Relaxed structures: amorphous Fe70P11B10Si9

A learned potential made each cell by melting and quenching, and DFT then relaxed it at 0 K.

A cell of the glass, with its volume free (B10Fe68P10Si9), relaxed in r2SCAN:
97
Lattice="10.2434 0 0 0 10.2434 0 0 0 10.2434" pbc="T T T"
Fe 9.053 6.312 0.255
Fe 3.316 4.188 0.428
Fe 2.853 6.82 0.429
Si 0.73 7.934 0.495
Fe 2.908 1.56 0.608
Fe 0.75 2.618 0.679
Fe 8.644 8.972 0.813
Fe 8.613 3.172 0.957
Fe 0.815 5.079 1.131
Fe 4.929 7.983 1.064
Fe 5 0.36 1.189
P 7.226 4.921 1.151
P 9.362 0.985 1.285
Fe 2.68 9.28 1.325
Fe 7.212 1.073 1.594
Fe 5.199 2.782 1.638
Fe 5.084 5.431 1.802
P 6.697 9.189 1.917
P 2.749 5.429 2.296
Fe 7.267 6.864 2.343
P 9.412 7.44 2.327
Fe 0.201 9.576 2.446
Fe 2.459 3.165 2.699
Si 9.764 3.94 2.749
Fe 1.346 7.18 2.653
B 4.282 9.319 2.906
Fe 3.703 1 2.986
P 1.432 1.126 2.978
B 6.615 2.42 3.109
Fe 3.762 7.341 3.142
Fe 7.236 4.352 3.393
Fe 8.628 1.902 3.481
Fe 6.022 0.521 3.74
Fe 5.87 8.26 3.791
Fe 8.268 9.051 3.784
Fe 2.223 9.296 3.803
Fe 1.137 5.092 4.007
P 5.679 6.055 3.963
Fe 4.692 2.868 4.16
Fe 9.153 6.031 4.19
Fe 3.608 5.081 4.363
Fe 0.573 2.759 4.481
Si 0.266 8.138 4.525
B 8.815 3.701 4.632
Fe 0.116 0.355 4.884
B 2.493 3.428 4.883
Fe 2.609 1.32 5.095
Fe 6.917 2.556 5.202
Fe 2.472 7.107 5.183
Fe 4.129 9.489 5.168
P 8.134 0.572 5.355
Fe 7.285 6.853 5.543
B 10.051 4.466 5.638
P 6.481 9.035 5.743
Fe 5.578 4.705 5.773
Si 5.035 1.478 6.249
Fe 4.812 7.196 6.227
Fe 9.096 2.413 6.329
Fe 8.009 4.712 6.252
B 3.664 5.507 6.305
Fe 0.113 6.555 6.331
Fe 8.968 8.691 6.288
Fe 1.512 9.003 6.381
Fe 1.772 4.808 6.471
Fe 3.657 3.311 6.591
Fe 1.216 2.474 6.761
B 3.456 8.637 7.037
Fe 3.022 0.521 7.347
Fe 0.181 0.312 7.494
Fe 7.242 0.895 7.532
Si 2.461 6.881 7.529
Fe 5.177 9.715 7.481
Fe 6.343 3.227 7.605
Fe 9.913 4.34 7.714
Si 6.304 5.728 7.754
Fe 6.94 8.146 7.752
Fe 8.567 6.44 7.986
Fe 3.949 5.093 8.316
Fe 10.052 8.185 8.555
Fe 4.57 7.603 8.72
Fe 9.395 2.216 8.806
P 1.646 1.555 8.86
Fe 4.399 2.236 8.889
Fe 1.738 3.781 8.939
Si 8.638 9.999 8.942
Fe 0.916 6.046 9.018
Fe 2.123 8.778 8.96
Fe 7.936 4.393 9.166
B 8.118 7.94 9.415
Si 4.048 9.895 9.527
Si 6.839 2.01 9.705
Fe 6.45 9.475 9.748
Fe 5.626 4.216 9.819
B 9.988 4.24 9.803
Fe 6.619 6.668 9.953
Fe 0.558 0.037 10.11
B 4.613 6.052 10.116

A cell of the glass, with its volume free (B10Fe71P12Si9), relaxed in r2SCAN:
102
Lattice="10.4448 0 0 0 10.4448 0 0 0 10.4448" pbc="T T T"
Fe 9.398 1.294 0.086
Si 7.516 3.049 0.169
Fe 3.247 3.677 0.431
Fe 4.355 1.113 0.588
P 10.196 7.839 0.806
Fe 6.961 5.508 0.912
Fe 8.44 9.567 0.86
Si 4.111 7.567 1.06
Fe 5.773 9.308 1.122
Fe 6.903 1.028 1.197
Fe 1.895 1.421 1.166
Si 1.302 4.99 1.214
Fe 3.074 9.608 1.342
Fe 1.774 7.212 1.405
Fe 5.515 3.203 1.462
Fe 0.577 9.815 1.54
P 7.617 7.584 1.714
Fe 9.44 5.822 1.822
Si 10.058 2.678 1.915
B 3.633 2.418 2.044
Fe 3.455 5.528 2.293
Fe 7.913 3.788 2.487
Fe 5.716 7.12 2.618
Fe 9.056 0.614 2.765
Fe 1.859 3.333 2.78
P 5.915 4.978 2.901
Fe 9.516 7.943 2.933
Fe 4.865 0.868 2.952
Fe 7.086 9.403 3.079
P 2.587 0.199 3.262
Fe 0.91 5.937 3.421
Fe 4.392 8.915 3.382
Fe 2.064 8.292 3.479
Fe 7.073 1.722 3.585
Fe 4.433 3.455 3.596
Fe 0.656 1.456 3.906
P 0.129 9.585 3.866
Fe 9.685 3.574 4.057
Si 9.022 5.994 4.218
B 7.993 0.038 4.638
Fe 4.568 6.019 4.555
Fe 2.567 4.664 4.671
P 6.02 7.794 4.749
Fe 2.89 1.953 4.854
B 1.14 3.242 4.906
Fe 6.797 4.2 4.885
Fe 8.164 8.389 5.05
Fe 6.069 10.043 5.178
Fe 5.424 1.916 5.285
P 2.113 6.876 5.267
Fe 0.047 7.775 5.356
Fe 1.933 9.758 5.354
Fe 0.322 5.118 5.735
P 4.027 0.122 5.842
Fe 3.999 8.227 5.773
Fe 9.787 10.367 5.761
Fe 7.865 1.659 5.919
Si 4.386 3.984 5.94
Fe 10.156 2.52 6.277
P 8.427 3.9 6.457
Fe 8.399 6.129 6.47
B 7.769 9.982 6.473
Fe 2.083 3.472 6.823
Fe 5.855 5.911 6.812
Fe 1.446 1.047 6.929
Fe 3.092 5.836 6.959
Fe 6.364 8.332 7.049
Fe 6.266 3.289 7.162
Fe 4.033 1.901 7.253
Fe 8.939 8.37 7.384
Si 0.74 9.231 7.419
Fe 0.703 6.824 7.582
Fe 6.346 0.683 7.681
Fe 3.046 9.938 7.808
P 4.13 7.678 7.916
Fe 9.14 0.422 8.026
Fe 10.089 4.538 7.989
B 7.493 7.023 8.195
Fe 4.166 4.138 8.314
P 0.193 2.311 8.442
Fe 8.27 2.656 8.409
B 9.174 6.329 8.432
Fe 7.274 4.933 8.738
Si 1.891 4.618 8.88
B 4.381 0.699 8.956
Fe 2.646 2.056 9.109
Fe 7.249 9.146 9.124
Fe 5.598 2.446 9.382
Fe 5.777 6.929 9.423
B 7.48 1.015 9.507
Fe 9.969 9.037 9.459
Si 0.965 0.328 9.606
Fe 3.352 6.294 9.627
Fe 4.56 9.091 9.583
Fe 2.029 8.468 9.666
B 5.918 0.294 9.817
Fe 0.383 6.213 9.841
B 2.979 0.046 9.912
Fe 8.348 7.079 10.093
P 5.168 4.773 10.195
Fe 9.231 4.481 10.336
Fe 0.741 3.167 10.393

A cell of the glass, with its volume free (B10Fe69P10Si9), relaxed in r2SCAN:
98
Lattice="10.2962 0 0 0 10.2962 0 0 0 10.2962" pbc="T T T"
Fe 9.151 8.256 0.396
B 8.919 0.073 0.499
Fe 2.74 6.539 0.542
Fe 4.399 8.374 0.528
Fe 7.068 1.307 0.635
Si 4.085 4.523 0.771
Fe 8.049 6.049 0.924
Fe 0.824 1.537 1.053
Fe 8.881 3.715 1.052
Fe 1.606 4.521 1.333
Fe 1.979 9.178 1.253
Fe 3.419 0.752 1.565
Si 5.549 10.071 1.695
Fe 5.054 2.526 1.828
Fe 0.539 7.227 1.85
Fe 6.08 4.896 2.102
Fe 7.733 9.645 2.091
Fe 8.917 1.477 2.178
Si 4.358 6.535 2.155
Fe 6.372 7.641 2.225
Si 2.525 2.748 2.397
P 10.093 5.239 2.414
Fe 10.193 9.612 2.403
P 7.255 2.952 2.467
P 8.603 7.625 2.661
Fe 3.735 8.671 2.933
Fe 0.293 3.126 3.239
B 4.496 0.369 3.312
Fe 2.193 6.332 3.316
B 1.544 8.481 3.307
Fe 3.924 4.501 3.359
Fe 2.109 0.383 3.62
Fe 7.998 5.214 3.636
Fe 6.583 1.102 3.868
P 10.002 0.964 4.011
Fe 4.029 2.181 4.027
Si 5.909 9.085 4.032
Fe 10.132 7.317 4.299
Fe 8.422 9.351 4.287
Fe 6.161 3.528 4.389
Fe 4.987 6.463 4.475
Fe 8.501 2.746 4.625
Fe 2.14 3.681 4.909
Fe 7.356 7.238 5.019
Fe 2.63 7.987 5.038
B 3.052 5.737 5.129
Fe 0.618 9.507 5.126
Fe 4.007 10.205 5.239
P 10.189 4.041 5.365
B 6.58 5.259 5.399
B 2.791 1.652 5.511
Fe 8.74 0.684 5.944
Fe 0.712 1.884 5.868
Fe 4.578 4.424 5.911
Fe 1.065 6.071 5.925
B 7.07 1.982 5.965
Fe 5.169 8.259 6.06
Fe 5.016 1.964 6.227
Fe 8.592 5.367 6.194
Fe 6.601 10.139 6.167
Fe 9.275 8.168 6.445
B 3.368 8.84 6.871
Fe 2.333 0.301 7.01
P 2.653 4.821 7.032
Fe 3.587 6.832 7.047
Fe 6.681 3.783 7.101
Fe 6.038 6.211 7.139
Fe 1.304 8.191 7.165
P 7.189 8.204 7.184
Fe 8.924 2.646 7.268
Fe 2.868 2.702 7.316
P 0.055 10.256 7.326
Si 4.655 0.115 7.625
Fe 0.558 4.193 7.594
Si 9.912 6.408 7.887
Fe 6.908 1.399 8.199
Fe 1 1.809 8.476
Si 4.887 2.606 8.51
Fe 5.3 8.363 8.482
Fe 8.407 9.826 8.521
Fe 1.88 6.181 8.627
Fe 4.373 4.897 8.668
Fe 8.552 4.49 8.828
B 6.57 5.13 8.757
Fe 7.795 6.91 8.926
Fe 2.878 8.726 8.993
B 3.935 6.91 9.144
Fe 0.345 9.95 9.638
P 2.483 0.563 9.748
Fe 9.001 1.847 9.668
Si 0.49 3.539 9.839
Fe 4.904 0.655 9.889
P 0.973 7.802 9.907
Fe 3.007 2.731 10.056
Fe 6.441 3.59 10.137
Fe 10.217 5.791 10.152
Fe 5.661 6.328 10.22
Fe 6.827 9.026 10.2

A cell of the glass, with its volume free (B10Fe71P12Si9), relaxed in r2SCAN:
102
Lattice="10.4422 0 0 0 10.4422 0 0 0 10.4422" pbc="T T T"
Fe 4.761 1.195 0.166
P 3.62 3.318 0.645
Fe 2.052 1.535 0.695
B 7.851 4.331 0.745
Fe 9.892 3.904 0.905
Fe 6.267 5.795 0.946
Fe 5.834 3.33 1.043
Fe 2.581 7.759 1.093
Fe 9.352 8.817 1.087
B 0.518 7.58 1.321
P 7.276 7.702 1.349
Si 1.302 9.617 1.342
Fe 6.561 9.785 1.269
Fe 3.813 5.505 1.353
Fe 9.019 6.174 1.584
Fe 10.193 0.887 1.718
Si 4.838 7.819 1.711
Fe 7.918 2.042 1.776
Fe 1.253 5.772 1.961
Fe 3.666 9.984 2.116
B 8.424 10.4 2.114
Si 1.255 3.225 2.341
P 5.439 0.895 2.381
Fe 3.606 2.327 2.637
Fe 7.816 4.303 2.803
Si 5.16 4.675 3.093
Fe 1.66 0.68 3.24
Fe 10.362 7.545 3.249
Fe 6.308 6.671 3.265
Fe 8.016 8.521 3.302
Fe 3.245 7.268 3.446
Fe 6.007 2.637 3.456
Fe 2.75 4.821 3.618
Fe 9.837 2.283 3.732
Fe 5.467 9.083 3.708
Fe 7.247 0.519 3.784
Fe 9.747 10.027 3.817
Fe 0.018 4.689 3.997
B 1.433 6.404 4.035
Si 8.545 6.251 4.098
B 7.806 2.568 4.192
P 3.035 9.447 4.156
Fe 1.816 2.629 4.513
Fe 4.409 0.872 4.634
Fe 4.337 3.342 4.909
Fe 6.921 4.59 5.034
Fe 1.115 8.562 5.08
B 0.157 6.495 5.218
B 7.988 9.545 5.215
B 8.794 3.466 5.282
Fe 4.733 5.789 5.264
Fe 6.846 7.477 5.473
Fe 0.577 0.828 5.587
Fe 9.233 7.906 5.735
Fe 4.275 8.253 5.723
Fe 8.52 1.182 5.775
P 2.463 4.301 5.803
Fe 6.368 2.312 5.924
Fe 2.345 6.446 5.9
B 9.642 9.838 5.913
Fe 6.149 10.101 6.153
Fe 2.707 10.376 6.248
Fe 9.066 5.342 6.291
Fe 0.114 3.076 6.389
Fe 2.571 2.283 6.793
Si 4.587 3.753 7.127
P 2.245 8.244 7.166
Fe 4.653 1.11 7.411
Fe 8.13 3.421 7.405
Fe 6.409 5.31 7.417
Fe 0.401 6.728 7.421
Fe 0.429 9.471 7.439
Si 4.223 6.465 7.507
P 8.071 6.967 7.517
Fe 8.182 9.41 7.47
B 1.126 0.942 7.563
Fe 6.071 7.968 7.672
P 7.253 1.147 7.87
Fe 9.541 1.338 7.996
Fe 2.156 4.794 8.005
Fe 4.107 9.054 8.049
Si 10.26 4.447 8.438
Fe 5.847 2.694 8.701
Fe 2.673 0.424 8.811
Fe 1.119 2.505 8.843
Fe 3.449 2.68 9.003
Fe 6 10.041 9.121
P 9.798 8.6 9.194
Fe 4.383 4.907 9.323
Fe 8.506 5.548 9.377
Fe 1.78 8.386 9.404
P 6.589 4.543 9.562
Fe 7.682 7.97 9.634
Fe 0.482 0.039 9.729
Fe 7.988 2.717 9.783
Fe 4.873 7.312 9.782
P 2.637 6.241 9.914
Fe 0.264 6.436 9.98
Fe 8.262 0.217 10.172
P 9.972 1.944 10.269
Si 3.878 9.431 10.341
Fe 1.701 4.26 10.438
